Relaxed surfaces of BaMn2N2 (I4/mmm)

Miller indices refer to the conventional cell with roughly a = 3.6 Å, c = 11.3 Å. A slab's termination, or an adsorbate's site, needn't be the most stable one. Unless it was free, the lattice is the bulk crystal's, which may come from another functional.

A (001) slab (6 Ba, 12 Mn and 12 N atoms, net moment 0.4 μB), relaxed in r2SCAN:
30
Lattice="5.0098 0 0 0 5.0098 0 0 0 33.1959" pbc="T T F"
Ba 0 0 8.175
N 2.505 0 9.753
N 0 2.505 9.753
Mn 1.263 1.263 10.797
Mn 3.75 1.26 10.803
Mn 3.747 3.747 10.797
Mn 1.26 3.75 10.803
N 0 0 11.902
N 2.505 2.505 11.887
Ba 2.505 0 13.692
Ba 0 2.505 13.692
N 0 0 15.512
N 2.505 2.505 15.507
Mn 1.253 1.252 16.598
Mn 3.757 1.252 16.598
Mn 1.253 3.757 16.598
Mn 3.757 3.757 16.598
N 2.505 0 17.689
N 0 2.505 17.684
Ba 0 0 19.504
Ba 2.505 2.505 19.504
N 2.505 0 21.309
N 0 2.505 21.294
Mn 1.263 1.242 22.399
Mn 3.75 1.245 22.392
Mn 1.26 3.765 22.392
Mn 3.747 3.768 22.399
N 0 0 23.443
N 2.505 2.505 23.443
Ba 0 2.505 25.02

A (001) slab (3 Ba, 6 Mn and 6 N atoms, net moment 1 μB), relaxed in r2SCAN with the first 5 atoms held:
15
Lattice="3.5424 0 0 0 3.5424 0 0 0 31.3893" pbc="T T F"
Ba 1.771 1.771 13.699
N 0 0 15.505
Mn 1.771 0 16.598
Mn 0 1.771 16.598
N 1.771 1.771 17.691
Ba 0 0 7.973
N 1.771 1.771 9.692
Mn 1.771 0 10.778
Mn 0 1.771 10.809
N 0 0 11.878
Ba 0 0 19.491
N 1.771 1.771 21.312
Mn 1.771 0 22.362
Mn 0 1.771 22.362
N 0 0 23.043

A (112) slab (5 Ba, 10 Mn and 10 N atoms), relaxed in r2SCAN:
25
Lattice="5.0098 0 0 0 6.3165 0 0 0 26.4308" pbc="T T F"
N 0.016 3.601 8.278
Ba 2.473 5.202 8.256
Mn 1.24 2.2 8.634
Mn 3.795 2.2 8.631
N 0.016 0.737 9.333
N 2.517 2.583 10.12
Mn 1.269 1.116 10.894
Mn 3.762 1.119 10.892
Ba 4.994 4.373 10.885
N 2.515 5.951 11.645
N 0.011 1.651 12.471
Mn 1.262 0.178 13.215
Mn 3.766 0.178 13.215
Ba 2.491 3.337 13.215
N 0.011 5.022 13.96
N 2.515 0.722 14.786
Ba 4.994 2.3 15.546
Mn 1.269 5.557 15.537
Mn 3.762 5.554 15.539
N 2.517 4.09 16.31
N 0.016 5.936 17.098
Mn 1.24 4.473 17.797
Mn 3.795 4.473 17.799
Ba 2.473 1.471 18.174
N 0.016 3.072 18.153

A (105) slab (12 Ba, 24 Mn and 24 N atoms), relaxed in r2SCAN with the first 22 atoms held:
60
Lattice="7.0849 0 0 -1.7712 10.5856 0 0 0 27.443" pbc="T T F"
Ba 1.771 4.658 11.781
Ba 5.314 4.658 11.781
N 0 7.13 12.322
N 3.542 7.13 12.322
Mn 0 9.21 12.266
Mn 3.542 9.21 12.266
Mn 1.771 7.728 13.236
Mn 5.314 7.728 13.236
N 1.771 9.809 13.18
N 5.314 9.809 13.18
Ba 1.771 1.695 13.721
Ba 5.314 1.695 13.721
Mn 0 6.246 14.207
Mn 3.542 6.246 14.207
N 0 4.166 14.263
N 3.542 4.166 14.263
N 1.771 6.845 15.121
N 5.314 6.845 15.121
Mn 1.771 4.765 15.177
Mn 5.314 4.765 15.177
Ba 0 9.316 15.662
Ba 3.542 9.316 15.662
Ba 0.024 0.802 7.655
Mn 5.356 4.684 8.45
Mn 1.752 4.724 8.503
N 1.652 2.645 8.585
N 5.451 2.623 8.57
Mn 3.552 2.984 9.085
N 3.569 5.088 9.196
N -0.007 5.228 9.362
Mn 0.004 3.219 9.491
Ba 1.74 7.891 9.75
Ba 5.298 7.614 9.943
Mn 1.773 1.575 10.319
Mn 5.321 1.568 10.313
N -0.029 10.002 10.387
N 3.569 10.002 10.393
Mn 3.544 0.088 11.232
N 3.549 2.132 11.16
Mn 0.001 0.084 11.253
N 0.002 2.167 11.296
N -0.002 1.222 16.147
Mn -0.001 3.305 16.19
Mn 3.541 3.302 16.211
N 3.536 1.257 16.282
Mn 1.765 1.822 17.129
Mn 5.312 1.814 17.124
N 1.745 3.973 17.051
N 5.343 3.973 17.056
Ba 0.015 6.361 17.501
Ba 3.574 6.085 17.692
Mn -0.004 0.171 17.951
N 5.322 8.748 18.081
N 1.746 8.887 18.246
Mn 3.533 0.406 18.357
N 5.433 0.745 18.858
N 1.634 0.767 18.872
Mn 3.563 9.251 18.94
Mn -0.042 9.291 18.993
Ba -0.023 2.589 19.786
